Relaxed surfaces of BaSr2Sn2O7 (P42/mnm)

Miller indices refer to the conventional cell with roughly a = 5.8 Å, c = 20.9 Å. A slab's termination, or an adsorbate's site, needn't be the most stable one. Unless it was free, the lattice is the bulk crystal's, which may come from another functional.

A (001) slab (4 Ba, 28 O, 8 Sn and 8 Sr atoms), relaxed in r2SCAN:
48
Lattice="5.8104 0 0 0 5.8104 0 0 0 34.3918" pbc="T T F"
O 1.224 1.224 7.923
O 4.586 4.586 7.923
Sr 4.484 1.326 8.174
Sr 1.326 4.484 8.174
O 2.905 2.905 9.676
O 2.905 0 9.936
Sn 1.463 1.463 9.919
O 0 2.905 9.936
Sn 4.348 4.348 9.919
O 0 0 10.168
Ba 4.367 1.443 12.023
O 1.587 1.587 12.012
O 4.223 4.223 12.012
Ba 1.443 4.367 12.023
O 0 0 13.894
O 2.905 0 14.094
Sn 1.459 1.459 14.098
O 0 2.905 14.094
Sn 4.351 4.351 14.098
O 2.905 2.905 14.311
Sr 4.43 1.38 15.886
Sr 1.38 4.43 15.886
O 1.281 1.281 16.122
O 4.529 4.529 16.122
O 4.187 1.624 18.27
O 1.624 4.187 18.27
Sr 1.525 1.525 18.506
Sr 4.286 4.286 18.506
O 0 0 20.081
O 2.905 0 20.298
Sn 4.364 1.446 20.294
O 0 2.905 20.298
Sn 1.446 4.364 20.294
O 2.905 2.905 20.498
O 4.492 1.318 22.38
Ba 1.462 1.462 22.369
Ba 4.349 4.349 22.369
O 1.318 4.492 22.38
O 2.905 2.905 24.224
O 2.905 0 24.456
Sn 4.368 1.442 24.473
O 0 2.905 24.456
Sn 1.442 4.368 24.473
O 0 0 24.716
Sr 1.579 1.579 26.218
Sr 4.232 4.232 26.218
O 4.129 1.681 26.468
O 1.681 4.129 26.468

A (111) slab (12 Ba, 84 O, 24 Sn and 24 Sr atoms), relaxed in r2SCAN:
144
Lattice="8.2172 0 0 4.1086 21.1395 0 0 0 27.8907" pbc="T T F"
Ba 6.173 9.594 8.026
Ba 8.227 20.165 8.025
O 2.236 1.065 8.349
O 5.987 1.051 8.349
O 8.044 11.619 8.348
O 4.286 11.64 8.35
Sr 8.202 2.455 8.794
Sr 10.255 13.023 8.789
Sr 4.118 2.585 9.031
Sr 6.174 13.155 9.03
O 6.169 7.071 9.113
O 8.224 17.636 9.111
O 8.184 4.831 9.396
O 4.147 4.905 9.443
O 10.242 15.4 9.398
O 6.197 15.475 9.438
Sn 8.2 6.828 9.586
O 2.046 6.877 9.646
Sn 4.12 6.874 9.603
Sn 6.174 17.443 9.602
Sn 10.253 17.398 9.585
O 4.1 17.451 9.644
O 4.192 8.907 9.699
O 8.132 8.887 9.737
O 6.252 19.475 9.703
O 10.182 19.457 9.735
Sn 2.03 0.416 10.255
Sn 6.191 0.402 10.258
O 8.219 0.516 10.345
Sn 4.084 10.987 10.255
Sn 8.246 10.973 10.258
O 10.273 11.094 10.348
O 4.11 0.329 10.413
O 6.164 10.894 10.409
O 2.115 2.402 10.869
O 6.108 2.394 10.864
O 4.179 12.971 10.876
O 8.153 12.965 10.861
Sr 2.035 4.759 11.212
Sr 4.088 15.329 11.205
Sr 6.164 4.736 11.28
Sr 8.22 15.304 11.283
O 8.055 6.588 11.579
O 4.269 6.656 11.596
O 6.323 17.221 11.595
O 10.111 17.162 11.578
Ba 2.047 8.568 11.876
Ba 6.173 8.595 11.944
Ba 4.102 19.137 11.876
Ba 8.227 19.163 11.943
O 4.015 10.475 12.26
O 8.314 10.497 12.269
O 6.07 21.05 12.261
O 10.367 21.062 12.268
Sr 4.109 1.788 12.682
Sr 8.218 1.779 12.685
Sr 10.274 12.349 12.691
Sr 6.164 12.36 12.677
O 8.196 4.15 13.218
O 4.133 4.164 13.189
O 6.206 14.732 13.198
O 10.234 14.721 13.212
O 2.052 6.132 13.448
O 4.107 16.684 13.446
Sn 8.217 6.148 13.592
Sn 4.106 6.153 13.587
Sn 6.16 16.723 13.587
Sn 10.272 16.718 13.591
O 6.163 6.137 13.685
O 8.218 16.723 13.687
O 8.255 8.175 13.92
O 10.327 18.744 13.924
O 4.07 8.174 13.971
O 6.108 18.744 13.967
O 6.163 10.211 14.206
O 8.217 20.764 14.204
Sn 4.109 10.2 14.299
Sn 8.22 10.195 14.304
Sn 6.162 20.77 14.3
Sn 10.274 20.765 14.304
O 2.056 10.217 14.443
O 4.11 20.803 14.445
O 2.092 1.627 14.679
O 6.12 1.616 14.693
O 4.13 12.198 14.673
O 8.192 12.184 14.701
Sr 2.051 3.999 15.2
Sr 6.162 3.988 15.214
Sr 4.108 14.569 15.205
Sr 8.217 14.56 15.209
O 4.012 5.851 15.621
O 8.31 5.873 15.631
O 6.067 16.425 15.622
O 10.364 16.438 15.629
Ba 6.152 7.753 15.947
Ba 8.208 18.324 15.948
Ba 2.062 7.78 16.015
Ba 4.116 18.35 16.015
O 8.057 9.692 16.295
O 4.271 9.76 16.312
O 6.324 20.326 16.312
O 10.112 20.267 16.296
Sr 4.106 1.044 16.607
Sr 6.162 11.613 16.611
Sr 8.238 1.019 16.685
Sr 10.291 11.59 16.679
O 4.172 3.384 17.03
O 8.146 3.378 17.015
O 10.211 13.947 17.022
O 6.218 13.954 17.027
O 2.052 5.254 17.543
O 6.162 5.454 17.481
O 4.107 15.832 17.546
O 8.216 16.019 17.478
Sn 4.08 5.375 17.633
Sn 8.242 5.361 17.636
Sn 6.135 15.946 17.633
Sn 10.296 15.932 17.636
O 8.134 7.441 18.192
O 4.194 7.461 18.154
O 2.063 9.471 18.245
O 6.252 18.031 18.156
O 10.182 18.012 18.188
O 4.117 20.037 18.247
Sn 4.126 9.521 18.304
Sn 8.206 9.474 18.288
Sn 10.26 20.045 18.289
Sn 6.181 20.09 18.305
O 8.179 11.443 18.447
O 2.084 0.948 18.493
O 6.129 0.873 18.452
O 4.141 11.517 18.495
O 6.157 9.278 18.778
O 8.211 19.852 18.779
Sr 6.152 3.193 18.86
Sr 8.207 13.763 18.859
Sr 2.071 3.325 19.102
Sr 4.123 13.894 19.097
O 4.282 4.729 19.543
O 8.039 4.708 19.54
O 6.339 15.297 19.542
O 10.09 15.283 19.542
Ba 6.153 6.754 19.864
Ba 8.207 17.323 19.866

A (110) slab (12 Ba, 84 O, 24 Sn and 24 Sr atoms), relaxed in r2SCAN with the first 48 atoms held:
144
Lattice="8.2172 0 0 0 20.7364 0 0 0 26.302" pbc="T T F"
O 1.891 0 12.009
O 6.326 0 12.009
O 4.109 1.894 12.009
Sn 2.048 2.087 12.009
Sn 6.169 2.087 12.009
O 0 2.278 12.009
O 2.285 4.112 12.009
O 5.932 4.112 12.009
Sr 1.956 6.497 12.009
Sr 6.261 6.497 12.009
O 4.109 8.09 12.009
O 0 8.475 12.009
Ba 2.045 10.368 12.009
Ba 6.173 10.368 12.009
O 0 12.262 12.009
O 4.109 12.646 12.009
Sr 1.956 14.239 12.009
Sr 6.261 14.239 12.009
O 2.285 16.625 12.009
O 5.932 16.625 12.009
O 0 18.459 12.009
Sn 2.048 18.65 12.009
Sn 6.169 18.65 12.009
O 4.109 18.843 12.009
O 0 6.256 13.832
O 0 14.48 13.832
O 4.109 10.368 13.9
Sr 4.109 3.871 13.964
Sr 4.109 16.865 13.964
Ba 0 0 14.073
Ba 4.109 0 14.053
O 2.054 2.08 14.063
O 6.163 2.08 14.063
Sn 0 8.281 14.069
O 2.054 8.288 14.063
Sn 4.109 8.281 14.056
O 6.163 8.288 14.063
O 2.054 12.448 14.063
O 6.163 12.448 14.063
Sn 0 12.455 14.069
Sn 4.109 12.455 14.056
O 2.054 18.656 14.063
O 6.163 18.656 14.063
Sr 0 3.871 14.161
O 0 10.368 14.226
Sr 0 16.865 14.161
O 4.109 6.256 14.293
O 4.109 14.48 14.293
O 2.11 0 7.864
O 6.107 0 7.864
O 0 2.011 7.911
Sn 2.058 2.054 7.944
O 4.109 2.114 7.933
Sn 6.159 2.054 7.944
O 0 8.107 7.88
O 4.109 8.393 7.876
O 4.109 12.344 7.876
O 0 12.63 7.88
O 4.109 18.623 7.933
O 0 18.726 7.911
Sn 2.058 18.682 7.944
Sn 6.159 18.682 7.944
Ba 2.112 10.368 7.99
Ba 6.105 10.368 7.99
O 2 4.068 8.104
O 6.218 4.068 8.104
O 2 16.668 8.104
O 6.218 16.668 8.104
Sr 2.062 6.442 8.15
Sr 6.156 6.442 8.15
Sr 2.062 14.294 8.15
Sr 6.156 14.294 8.15
Sr 0 3.799 9.846
O 4.109 6.233 9.751
O 0 10.368 9.755
O 4.109 14.503 9.751
Sr 0 16.937 9.846
Ba 0 0 9.889
Ba 4.109 0 9.907
Sn 0 8.29 9.916
Sn 4.109 8.269 9.935
Sn 0 12.447 9.916
Sn 4.109 12.468 9.935
O 2.039 1.999 9.971
O 6.178 1.999 9.971
Sr 4.109 3.819 9.967
O 2.053 8.303 9.974
O 6.164 8.303 9.974
O 4.109 10.368 10.033
O 2.053 12.434 9.974
O 6.164 12.434 9.974
Sr 4.109 16.918 9.967
O 2.039 18.737 9.971
O 6.178 18.737 9.971
O 0 6.233 10.089
O 0 14.503 10.089
O 0 1.922 16.14
Sn 2.06 2.091 16.149
Sn 6.157 2.091 16.149
O 4.109 2.215 16.067
O 1.886 4.136 16.137
O 6.331 4.136 16.137
O 0 8.224 16.095
O 4.109 8.495 16.101
O 4.109 12.241 16.101
O 0 12.512 16.095
O 1.886 16.6 16.137
O 6.331 16.6 16.137
O 4.109 18.522 16.067
Sn 2.06 18.645 16.149
Sn 6.157 18.645 16.149
O 0 18.814 16.14
O 2.173 0 16.187
O 6.044 0 16.187
Sr 2.114 6.56 16.165
Sr 6.104 6.56 16.165
Ba 2.043 10.368 16.166
Ba 6.174 10.368 16.166
Sr 2.114 14.176 16.165
Sr 6.104 14.176 16.165
Sr 0 3.94 17.92
Sr 4.109 3.911 17.941
O 4.109 6.315 17.908
O 4.109 14.422 17.908
Sr 0 16.797 17.92
Sr 4.109 16.825 17.941
Ba 0 0 18.078
Ba 4.109 0 18.104
O 0 6.289 18.075
Sn 0 8.293 18.125
O 2.057 8.311 18.133
Sn 4.109 8.339 18.126
O 6.16 8.311 18.133
O 0 10.368 18.111
Sn 0 12.443 18.125
O 2.057 12.425 18.133
Sn 4.109 12.398 18.126
O 6.16 12.425 18.133
O 0 14.447 18.075
O 2.105 2.128 18.201
O 6.112 2.128 18.201
O 2.105 18.609 18.201
O 6.112 18.609 18.201
O 4.109 10.368 18.316
